Relaxed crystal structures

Ti16Ru15Cu (Fm-3m), relaxed in r2SCAN:
{"group": "Fm-3m", "cell": {"a": 12.264}, "sites": [["Cu", "4a", 0, 0, 0], ["Ru", "4b", 0.5, 0.5, 0.5], ["Ru", "8c", 0.25, 0.25, 0.25], ["Ru", "24d", 0, 0.25, 0.25], ["Ru", "24e", 0.2494, 0, 0], ["Ti", "32f", 0.125, 0.125, 0.125], ["Ti", "32f", 0.375, 0.375, 0.375]]}

Ti16WRu15 (Fm-3m), relaxed in r2SCAN:
{"group": "Fm-3m", "cell": {"a": 12.288}, "sites": [["W", "4a", 0, 0, 0], ["Ru", "4b", 0.5, 0.5, 0.5], ["Ru", "8c", 0.25, 0.25, 0.25], ["Ru", "24d", 0, 0.25, 0.25], ["Ru", "24e", 0.2518, 0, 0], ["Ti", "32f", 0.125, 0.125, 0.125], ["Ti", "32f", 0.3751, 0.3751, 0.3751]]}

Ti16Ru15Te (Fm-3m), relaxed in r2SCAN:
{"group": "Fm-3m", "cell": {"a": 12.339}, "sites": [["Te", "4a", 0, 0, 0], ["Ru", "4b", 0.5, 0.5, 0.5], ["Ru", "8c", 0.25, 0.25, 0.25], ["Ru", "24d", 0, 0.25, 0.25], ["Ru", "24e", 0.2516, 0, 0], ["Ti", "32f", 0.1297, 0.1297, 0.1297], ["Ti", "32f", 0.3762, 0.3762, 0.3762]]}

Ti16Ru15Ag (Fm-3m), relaxed in r2SCAN:
{"group": "Fm-3m", "cell": {"a": 12.305}, "sites": [["Ag", "4a", 0, 0, 0], ["Ru", "4b", 0.5, 0.5, 0.5], ["Ru", "8c", 0.25, 0.25, 0.25], ["Ru", "24d", 0, 0.25, 0.25], ["Ru", "24e", 0.2505, 0, 0], ["Ti", "32f", 0.1273, 0.1273, 0.1273], ["Ti", "32f", 0.3757, 0.3757, 0.3757]]}

Ti16Ru15Sb (Fm-3m), relaxed in r2SCAN:
{"group": "Fm-3m", "cell": {"a": 12.333}, "sites": [["Sb", "4a", 0, 0, 0], ["Ru", "4b", 0.5, 0.5, 0.5], ["Ru", "8c", 0.25, 0.25, 0.25], ["Ru", "24d", 0, 0.25, 0.25], ["Ru", "24e", 0.2499, 0, 0], ["Ti", "32f", 0.1297, 0.1297, 0.1297], ["Ti", "32f", 0.376, 0.376, 0.376]]}

Ti16Ru15Sb (Fm-3m), relaxed in PBEsol:
{"group": "Fm-3m", "cell": {"a": 12.251}, "sites": [["Sb", "4a", 0, 0, 0], ["Ru", "4b", 0.5, 0.5, 0.5], ["Ru", "8c", 0.25, 0.25, 0.25], ["Ru", "24d", 0, 0.25, 0.25], ["Ru", "24e", 0.2502, 0, 0], ["Ti", "32f", 0.1296, 0.1296, 0.1296], ["Ti", "32f", 0.3761, 0.3761, 0.3761]]}

Ti16NbRu15 (Fm-3m), relaxed in r2SCAN:
{"group": "Fm-3m", "cell": {"a": 12.303}, "sites": [["Nb", "4a", 0, 0, 0], ["Ru", "4b", 0.5, 0.5, 0.5], ["Ru", "8c", 0.25, 0.25, 0.25], ["Ru", "24d", 0, 0.25, 0.25], ["Ru", "24e", 0.2527, 0, 0], ["Ti", "32f", 0.1257, 0.1257, 0.1257], ["Ti", "32f", 0.3754, 0.3754, 0.3754]]}

Ti16Ru15Sb (R3m), relaxed in r2SCAN:
{"group": "R3m", "cell": {"a": 8.726, "c": 21.371}, "sites": [["Ti", "3a", 0, 0, 0.998], ["Sb", "3a", 0, 0, 0.1259], ["Ru", "3a", 0, 0, 0.2519], ["Ru", "3a", 0, 0, 0.5008], ["Ru", "3a", 0, 0, 0.7502], ["Ru", "9b", 0.1693, 0.8307, 0.0833], ["Ru", "9b", 0.8328, 0.1672, 0.9173], ["Ru", "9b", 0.8307, 0.1693, 0.1677], ["Ru", "9b", 0.1671, 0.8329, 0.3337], ["Ti", "3a", 0, 0, 0.376], ["Ti", "3a", 0, 0, 0.625], ["Ti", "3a", 0, 0, 0.8736], ["Ti", "9b", 0.1679, 0.8321, 0.2086], ["Ti", "9b", 0.8309, 0.1691, 0.0422], ["Ti", "9b", 0.8355, 0.1645, 0.2915], ["Ti", "9b", 0.1658, 0.8342, 0.459]]}
